Relaxed surfaces of NbS2I2 (C2/m)

Miller indices refer to the conventional cell with roughly a = 7.0 Å, b = 11.8 Å, c = 7.3 Å, beta = 110.0°. A slab's termination, or an adsorbate's site, needn't be the most stable one. Unless it was free, the lattice is the bulk crystal's, which may come from another functional.

A (001) slab (8 I, 4 Nb and 8 S atoms), relaxed in r2SCAN+D4:
20
Lattice="6.8662 0 0 -3.1403 6.106 0 0 0 25.895" pbc="T T F"
S 3.624 5.939 7.383
I 3.176 0.737 7.745
I -0.797 3.161 7.745
S 2.77 4.54 8.556
Nb 5.651 0.744 9.415
Nb -1.924 5.366 9.415
S 0.957 1.569 10.283
I 4.525 2.945 11.079
I 0.55 5.371 11.079
S 0.101 0.166 11.45
S 2.399 3.932 14.445
I 4.842 1.153 14.816
I -1.189 4.833 14.816
S 1.543 2.529 15.612
Nb 3.715 3.355 16.48
Nb 1.284 4.838 16.48
S 3.456 5.664 17.339
I 3.298 0.937 18.15
I -0.675 3.361 18.15
S 2.603 4.265 18.512
